Relaxed structures: Fm-3m Rh(100) on Cmcm Gd3NbO7(010)

8 cells of Rh(100) on 1 of Gd3NbO7(010), with [010] along [100]; the film is strained by −1.0% and −2.1% in the plane and +1.4% along its normal. The learned potential PET-MAD placed the film on the substrate, for up to three pairs of terminations. DFT then relaxed up to 6 Å on each side of the interface, with the rest of the substrate held and the rest of the film rigid, and the same atoms of each slab alone.

The interface (Gd24Nb8O56Rh56), relaxed in r2SCAN+rVV10:
144
Lattice="7.4295 0 0 0 7.5122 0 0 0 50.4" pbc="T T F"
O 7.335 5.635 7.401
Gd 1.547 5.61 8.661
Gd 5.756 5.65 8.729
O 3.644 5.625 9.43
O 1.539 0.115 9.66
O 1.534 3.604 9.679
O 5.805 3.636 9.716
O 5.791 0.143 9.759
O 7.403 5.635 10.308
Nb 7.415 3.691 10.843
Nb 7.361 0.064 10.855
Gd 3.456 7.41 10.933
Gd 3.731 3.886 10.977
O 7.427 1.883 11.618
O 3.72 1.876 12.028
O 1.428 4.003 12.249
O 1.549 7.329 12.218
O 5.974 3.968 12.271
O 3.734 5.658 12.286
O 6.204 7.237 12.365
Gd 1.722 1.889 13.323
Gd 5.713 1.872 13.322
Gd 5.481 5.612 13.706
Gd 1.943 5.657 13.678
O 0 1.878 14.697
O 2.255 0.239 14.826
O 5.174 0.239 14.826
O 2.255 3.517 14.826
O 5.174 3.517 14.826
O 0 5.634 14.765
O 3.715 5.634 15.433
Gd 0 0 16.131
Nb 3.715 0 16.131
Gd 0 3.756 16.131
Nb 3.715 3.756 16.131
O 3.715 1.878 16.828
O 2.255 3.995 17.435
O 5.174 3.995 17.435
O 2.255 7.274 17.435
O 5.174 7.274 17.435
O 0 1.878 17.496
O 0 5.634 17.564
Gd 1.99 1.878 18.575
Gd 5.439 1.878 18.575
Gd 1.725 5.634 18.958
Gd 5.705 5.634 18.958
O 3.715 1.878 19.969
O 3.715 5.634 20.036
O 1.46 0.239 20.098
O 5.97 0.239 20.098
O 1.46 3.517 20.098
O 5.97 3.517 20.098
O 0 5.634 20.704
Nb 0 0 21.402
Gd 3.715 0 21.402
Nb 0 3.756 21.402
Gd 3.715 3.756 21.402
O 0 1.878 22.1
O 1.46 3.995 22.706
O 5.97 3.995 22.706
O 1.46 7.274 22.706
O 5.97 7.274 22.706
O 3.715 1.878 22.768
O 3.715 5.634 22.835
Gd 1.764 1.858 23.841
Gd 5.664 1.903 23.835
Gd 2.003 5.626 24.255
Gd 5.421 5.658 24.254
O 2.21 0.209 25.347
O 5 0.284 25.276
O 7.425 1.88 25.251
O 2.394 3.49 25.306
O 5.213 3.557 25.356
O 7.426 5.638 25.478
O 3.714 5.646 26.038
Gd 0.177 0.105 26.596
Gd 7.244 3.657 26.579
Nb 3.673 3.812 26.773
Nb 3.753 7.493 26.771
O 3.711 1.897 27.406
O 2.146 3.927 27.92
O 5.305 3.887 27.921
O 2.117 7.414 27.901
O 5.315 7.389 27.872
O 0.006 1.883 28.02
Gd 1.962 1.913 28.974
Gd 5.468 1.893 28.979
O 3.712 1.293 30.279
Rh 4.896 0.521 31.726
Rh 2.956 2.506 31.733
Rh 1.105 4.325 31.744
Rh 4.868 4.322 31.742
Rh 2.966 6.194 31.746
Rh 1.103 0.574 31.78
Rh 6.712 2.454 31.758
Rh 6.72 6.201 31.75
Rh 2.976 0.56 33.613
Rh 6.684 0.57 33.614
Rh 1.144 2.446 33.624
Rh 4.864 2.46 33.627
Rh 2.993 4.322 33.589
Rh 6.705 4.34 33.624
Rh 1.13 6.198 33.628
Rh 4.83 6.206 33.608
Rh 4.844 0.578 35.534
Rh 2.995 2.452 35.535
Rh 6.708 2.451 35.543
Rh 1.139 4.324 35.545
Rh 4.845 4.329 35.54
Rh 6.699 6.217 35.546
Rh 1.141 0.576 35.555
Rh 2.99 6.215 35.552
Rh 2.992 0.577 37.457
Rh 6.706 0.577 37.457
Rh 1.134 2.454 37.457
Rh 4.849 2.454 37.457
Rh 2.992 4.333 37.457
Rh 6.706 4.333 37.457
Rh 1.134 6.211 37.457
Rh 4.849 6.211 37.457
Rh 1.134 0.577 39.377
Rh 4.849 0.577 39.377
Rh 2.991 2.455 39.377
Rh 6.706 2.455 39.377
Rh 1.134 4.333 39.377
Rh 4.849 4.333 39.377
Rh 2.991 6.211 39.377
Rh 6.706 6.211 39.377
Rh 2.991 0.575 41.291
Rh 6.706 0.575 41.291
Rh 1.134 2.453 41.291
Rh 4.849 2.453 41.291
Rh 2.991 4.331 41.291
Rh 6.706 4.331 41.291
Rh 1.134 6.209 41.291
Rh 4.849 6.209 41.291
Rh 1.136 0.576 43.139
Rh 4.851 0.576 43.139
Rh 2.994 2.454 43.139
Rh 6.708 2.454 43.139
Rh 1.136 4.332 43.139
Rh 4.851 4.332 43.139
Rh 2.994 6.21 43.139
Rh 6.708 6.21 43.139

The strained slab of Fm-3m Rh(100) alone (Rh56), relaxed in r2SCAN+rVV10:
56
Lattice="7.4295 0 0 0 7.5122 0 0 0 25.6" pbc="T T F"
Rh 1.106 0.657 7.098
Rh 4.821 0.657 7.098
Rh 2.964 2.535 7.098
Rh 6.679 2.535 7.097
Rh 1.107 4.413 7.098
Rh 4.821 4.413 7.097
Rh 2.964 6.292 7.098
Rh 6.679 6.292 7.098
Rh 2.963 0.657 8.958
Rh 6.678 0.657 8.958
Rh 1.106 2.535 8.958
Rh 4.821 2.535 8.957
Rh 2.963 4.413 8.957
Rh 6.678 4.413 8.957
Rh 1.106 6.291 8.958
Rh 4.821 6.291 8.957
Rh 1.106 0.657 10.883
Rh 4.821 0.657 10.883
Rh 2.964 2.535 10.882
Rh 6.678 2.535 10.882
Rh 1.106 4.413 10.882
Rh 4.821 4.413 10.882
Rh 2.963 6.291 10.883
Rh 6.678 6.291 10.883
Rh 2.964 0.657 12.801
Rh 6.678 0.657 12.801
Rh 1.106 2.535 12.801
Rh 4.821 2.535 12.801
Rh 2.964 4.413 12.801
Rh 6.678 4.413 12.801
Rh 1.106 6.291 12.801
Rh 4.821 6.291 12.801
Rh 1.106 0.658 14.72
Rh 4.821 0.658 14.72
Rh 2.964 2.536 14.72
Rh 6.678 2.536 14.72
Rh 1.106 4.414 14.72
Rh 4.821 4.414 14.72
Rh 2.964 6.292 14.72
Rh 6.678 6.292 14.72
Rh 2.963 0.656 16.634
Rh 6.678 0.656 16.634
Rh 1.106 2.534 16.634
Rh 4.821 2.534 16.634
Rh 2.963 4.412 16.634
Rh 6.678 4.412 16.634
Rh 1.106 6.29 16.634
Rh 4.821 6.29 16.634
Rh 1.108 0.657 18.482
Rh 4.823 0.657 18.482
Rh 2.966 2.535 18.482
Rh 6.681 2.535 18.482
Rh 1.108 4.413 18.482
Rh 4.823 4.413 18.482
Rh 2.966 6.291 18.482
Rh 6.681 6.291 18.482
